Relaxed surfaces of MgHfO3 (R3c)

Miller indices refer to the conventional cell with roughly a = 5.3 Å, c = 14.3 Å. A slab's termination, or an adsorbate's site, needn't be the most stable one. Unless it was free, the lattice is the bulk crystal's, which may come from another functional.

A (10-14) slab (16 Hf, 16 Mg and 48 O atoms), relaxed in r2SCAN with the first 36 atoms held:
80
Lattice="9.3295 0 0 3.393 8.6906 0 0 0 26.2055" pbc="T T F"
O 1.632 2.105 11.121
O 5.735 2.927 11.121
O 7.993 6.45 11.121
O 12.096 7.272 11.121
Mg 0.433 0.296 11.487
Mg 3.613 2.468 11.487
Mg 6.794 4.641 11.487
Mg 9.974 6.813 11.487
Hf 6.404 1.188 11.928
Hf 9.584 3.361 11.928
Hf 3.436 5.533 11.928
Hf 6.616 7.706 11.928
O 4.319 0.697 12.232
O 8.369 1.597 12.232
O 10.68 5.042 12.232
O 5.401 5.943 12.232
O 3.604 3.725 13.103
O 7.961 4.175 13.103
O 9.965 8.07 13.103
O 4.993 8.521 13.103
O 6.084 1.96 13.923
O 10.187 2.782 13.923
O 3.116 6.305 13.923
O 7.219 7.127 13.923
Mg 4.885 0.15 14.288
Mg 8.066 2.323 14.288
Mg 1.917 4.496 14.288
Mg 5.097 6.668 14.288
Hf 1.527 1.043 14.729
Hf 4.707 3.216 14.729
Hf 7.888 5.388 14.729
Hf 11.069 7.561 14.729
O 8.772 0.552 15.033
O 3.492 1.452 15.033
O 5.803 4.897 15.033
O 9.853 5.798 15.033
O 4.071 3.968 7.648
O 8.088 4.339 7.637
O 6.471 1.859 8.391
O 1.272 3.081 8.393
O 3.651 6.772 8.361
O 7.473 7.439 8.384
Mg 8.407 2.655 8.53
Mg 2.51 4.717 8.5
Mg 5.552 6.831 8.832
Mg 5.163 0.357 8.873
Hf 5.269 3.392 8.953
Hf 8.25 5.64 8.964
O 10.316 6.168 9.115
Hf 1.898 1.518 9.218
Hf 11.608 7.763 9.204
O 9.212 0.859 9.306
O 3.873 1.715 9.484
O 6.22 5.147 9.535
O 8.526 3.875 10.376
O 3.471 4.334 10.391
O 5.458 8.224 10.358
O 9.871 8.591 10.389
O 8.067 3.563 15.95
O 3.062 4.029 15.946
O 5.236 7.909 15.867
O 9.425 8.399 15.936
O 1.351 1.906 16.756
O 11.664 6.919 16.783
Mg 3.29 1.974 16.944
O 5.227 2.682 16.888
Mg 6.239 4.438 16.99
O 7.519 6.029 17.007
Mg 9.48 6.485 17.264
Hf 9.241 2.974 17.387
Hf 2.952 5.248 17.436
Hf 5.899 0.761 17.575
Hf 5.877 7.491 17.629
O 3.916 0.356 17.887
O 4.864 5.526 17.896
O 10.363 4.604 18.016
O 7.885 1.677 18.089
Mg 11.974 8.447 18.229
O 10.038 7.953 18.578
O 4.448 8.148 18.715

A (02-21) slab (10 Hf, 10 Mg and 30 O atoms), relaxed in r2SCAN with the first 20 atoms held:
50
Lattice="5.2623 0 0 -2.6312 9.5919 0 0 0 25.6039" pbc="T T F"
O 1.861 6.175 10.875
Mg 0 7.029 10.88
O -1.588 8.529 11.149
O 4.444 1.304 11.341
Hf 2.631 0.391 11.354
O 0.77 3.597 12
Mg 2.631 4.45 12.005
O -1.043 5.951 12.274
Hf 2.631 7.405 12.479
O 0.818 8.318 12.466
O 1.861 1.018 13.125
Mg 0 1.872 13.13
O 3.674 3.372 13.399
Hf 0 4.826 13.604
O 1.813 5.739 13.591
O -1.861 8.032 14.25
Mg 0 8.885 14.255
O 4.219 0.794 14.524
Hf 2.631 2.248 14.729
O 0.818 3.161 14.716
O 3.403 4.374 7.588
O 1.248 6.461 7.575
Mg -0.071 4.968 7.685
O -1.614 8.914 7.845
Hf 0.022 8.029 8.145
O 4.407 1.748 8.733
Mg 2.715 2.693 8.667
O 1.083 4.007 8.889
Hf 2.551 5.539 8.968
O -0.87 6.515 9.098
Mg 0.086 0.098 9.426
O 0.847 8.718 9.758
O 1.629 1.496 9.999
Hf -0.072 2.883 10.179
O 3.464 3.975 10.235
Mg 2.566 6.428 15.281
O -0.891 5.545 15.365
O 0.993 7.862 15.773
O 1.664 0.839 16.01
Hf 2.575 9.194 15.981
O 3.563 2.994 16.443
Mg 0.217 2.434 16.725
O 1.67 5.453 16.786
Hf -0.162 6.482 16.883
O -1.682 7.73 16.976
O 4.556 0.731 17.47
Mg 2.724 1.213 17.616
Hf 2.786 4.24 17.751
O 1.626 2.716 18.252
O -0.856 5.203 18.315
